Relaxed structures: Cmcm TiSi2(021) on F-43m AlP(110)

3 cells of TiSi2(021) on 4 of AlP(110), with [3-12] along [1-1-1]; the film is strained by +3.4% and +1.2% in the plane and −1.1% along its normal. The learned potential PET-MAD placed the film on the substrate, for up to three pairs of terminations. DFT then relaxed up to 6 Å on each side of the interface, with the rest of the substrate held and the rest of the film rigid, and the same atoms of each slab alone.

The interface (40 Al, 40 P, 48 Si and 24 Ti atoms), relaxed in r2SCAN+rVV10:
152
Lattice="7.7267 5.4636 0 -7.7267 5.4636 0 0 0 44.8" pbc="T T F"
P -0.005 1.223 7.127
P -3.868 6.686 7.127
P -0.005 6.686 7.127
P 3.858 6.686 7.127
Al -1.936 2.326 7.735
Al 1.927 2.326 7.735
Al -1.936 7.79 7.735
Al 1.927 7.79 7.735
Al -0.001 0.003 9.15
Al -3.864 5.467 9.15
Al -0.001 5.466 9.15
Al 3.862 5.466 9.15
P -5.797 4.099 9.244
P -1.934 4.099 9.244
P 1.93 4.099 9.244
P 5.793 4.099 9.244
P 0 1.342 11.143
P -3.863 6.806 11.143
P 0 6.806 11.143
P 3.863 6.806 11.143
Al -1.93 2.717 11.182
Al 1.933 2.717 11.182
Al -1.93 8.181 11.182
Al 1.933 8.181 11.182
Al 0 0 13.089
P -5.795 4.098 13.089
P -1.932 4.098 13.089
P 1.932 4.098 13.089
P 5.795 4.098 13.089
Al -3.863 5.464 13.089
Al 0 5.464 13.089
Al 3.863 5.464 13.089
P 0 1.366 15.021
Al -1.932 2.732 15.021
Al 1.932 2.732 15.021
P -3.863 6.83 15.021
P 0 6.83 15.021
P 3.863 6.83 15.021
Al -1.932 8.195 15.021
Al 1.932 8.195 15.021
Al 0 0 16.953
P -5.795 4.098 16.953
P -1.932 4.098 16.953
P 1.932 4.098 16.953
P 5.795 4.098 16.953
Al -3.863 5.464 16.953
Al 0 5.464 16.953
Al 3.863 5.464 16.953
P 0 1.366 18.884
Al -1.932 2.732 18.884
Al 1.932 2.732 18.884
P -3.863 6.83 18.884
P 0 6.83 18.884
P 3.863 6.83 18.884
Al -1.932 8.195 18.884
Al 1.932 8.195 18.884
P -5.762 4.095 20.798
P -1.932 4.091 20.83
P 1.909 4.101 20.808
P 5.779 4.1 20.835
Al 3.844 5.445 20.807
Al -3.848 5.499 20.821
Al -0.019 5.474 20.841
Al 0.016 10.865 20.758
P 0.07 1.258 22.677
Al -1.839 2.6 22.671
Al 1.884 2.735 22.734
P 3.889 6.809 22.723
P -3.86 6.909 22.74
Al 1.94 8.15 22.685
P -0.064 6.865 22.762
Al -1.903 8.282 22.829
Al -3.715 5.191 24.346
P 1.594 4.364 24.428
P -1.818 3.815 24.641
Al -7.504 5.53 24.677
P 2.061 9.424 24.684
Al 3.219 6.004 24.839
Al -0.153 5.954 24.988
P -1.384 9.277 25.007
Si -2.554 2.223 26.07
Si 4.413 4.087 26.101
Si -2.732 6.27 26.207
Si 1.642 7.761 26.353
Si 1.743 4.119 26.639
Si -6.138 6.122 26.673
Ti -0.934 7.805 27.15
Ti -0.99 4.239 27.225
Ti 6.732 5.971 27.253
Ti -4.294 4.252 27.423
Ti 3.457 6.125 27.47
Ti -4.312 7.806 27.613
Si 0.835 5.995 28.032
Si 0.849 9.622 27.962
Si 0.753 2.404 28.056
Si -2.329 2.429 28.398
Si 5.323 4.184 28.363
Si -2.348 6.013 28.465
Si 3.143 4.232 29.296
Si -4.602 5.98 29.292
Si 3.158 7.904 29.257
Si 0 0.533 29.647
Si 0.005 4.227 29.643
Si 0.013 7.851 29.61
Ti -2.598 4.193 30.275
Ti 5.123 6.041 30.253
Ti -2.605 7.846 30.271
Ti 1.785 2.381 30.55
Ti 1.803 6.044 30.552
Ti 1.782 9.66 30.552
Si -0.821 2.381 31.175
Si -0.817 6.035 31.179
Si -0.831 9.658 31.163
Si 3.761 4.206 31.573
Si -3.965 6.027 31.573
Si 3.761 7.848 31.573
Si 1.505 4.212 32.39
Si -6.222 6.033 32.39
Si 1.505 7.854 32.39
Si -1.655 4.211 32.763
Si 6.072 6.032 32.763
Si -1.655 7.853 32.763
Ti -4.231 4.207 33.372
Ti 3.495 6.028 33.372
Ti -4.231 7.849 33.372
Ti 0.147 2.386 33.636
Ti 0.147 6.029 33.636
Ti 0.147 9.671 33.636
Si -2.443 2.39 34.288
Si 5.284 4.211 34.288
Si -2.443 6.032 34.288
Si 2.182 4.209 34.704
Si -5.545 6.03 34.704
Si 2.182 7.851 34.704
Si -0.082 0.566 35.469
Si -0.082 4.208 35.469
Si -0.082 7.851 35.469
Si -3.314 4.209 35.913
Si 4.412 6.03 35.913
Si -3.314 7.851 35.913
Ti 1.782 2.386 36.507
Ti -5.945 4.208 36.507
Ti 1.782 6.029 36.507
Ti -1.477 2.387 36.729
Ti -1.477 6.029 36.729
Ti -1.477 9.672 36.729
Si 3.685 4.21 37.368
Si -4.041 6.031 37.368
Si 3.686 7.852 37.368
Si 0.111 0.567 37.768
Si 0.111 4.21 37.768
Si 0.111 7.852 37.768

The strained slab of Cmcm TiSi2(021) alone (48 Si and 24 Ti atoms), relaxed in r2SCAN+rVV10:
72
Lattice="7.7267 5.4636 0 -7.7267 5.4636 0 0 0 25.6" pbc="T T F"
Si -2.582 2.37 6.989
Si 5.145 4.191 6.989
Si -2.582 6.012 6.989
Si 1.636 4.191 7.297
Si -6.09 6.012 7.297
Si 1.636 7.833 7.297
Ti -0.932 4.191 8.028
Ti 6.795 6.012 8.028
Ti -0.932 7.833 8.028
Ti -4.156 4.191 8.28
Ti 3.571 6.012 8.28
Ti -4.156 7.834 8.28
Si 0.924 2.37 8.784
Si 0.924 6.012 8.785
Si 0.924 9.655 8.784
Si -2.351 2.37 9.284
Si 5.375 4.191 9.284
Si -2.351 6.012 9.284
Si 3.126 4.191 10.064
Si -4.601 6.013 10.064
Si 3.126 7.834 10.064
Si 0.05 0.549 10.451
Si 0.05 4.192 10.451
Si 0.051 7.834 10.451
Ti -2.559 4.19 11.109
Ti 5.168 6.012 11.109
Ti -2.559 7.833 11.109
Ti 1.832 2.371 11.396
Ti -5.894 4.192 11.396
Ti 1.832 6.013 11.396
Si -0.771 2.371 11.984
Si -0.771 6.013 11.984
Si -0.771 9.655 11.984
Si 3.802 4.189 12.397
Si -3.924 6.01 12.397
Si 3.802 7.831 12.397
Si 1.546 4.194 13.214
Si -6.181 6.015 13.214
Si 1.546 7.837 13.214
Si -1.614 4.193 13.587
Si 6.112 6.014 13.587
Si -1.614 7.836 13.587
Ti -4.19 4.189 14.196
Ti 3.536 6.01 14.196
Ti -4.19 7.832 14.196
Ti 0.188 2.369 14.46
Ti 0.188 6.011 14.46
Ti 0.188 9.654 14.46
Si -2.402 2.373 15.112
Si 5.324 4.194 15.112
Si -2.402 6.015 15.112
Si 2.223 4.192 15.528
Si -5.504 6.013 15.528
Si 2.223 7.834 15.528
Si -0.041 0.548 16.294
Si -0.041 4.191 16.294
Si -0.041 7.833 16.294
Si -3.274 4.192 16.737
Si 4.453 6.013 16.737
Si -3.274 7.834 16.737
Ti 1.822 2.369 17.331
Ti -5.904 4.19 17.331
Ti 1.822 6.011 17.331
Ti -1.436 2.369 17.553
Ti -1.436 6.012 17.553
Ti -1.436 9.654 17.553
Si 3.726 4.192 18.192
Si -4 6.014 18.192
Si 3.726 7.835 18.192
Si 0.152 0.55 18.592
Si 0.152 4.192 18.592
Si 0.152 7.835 18.592
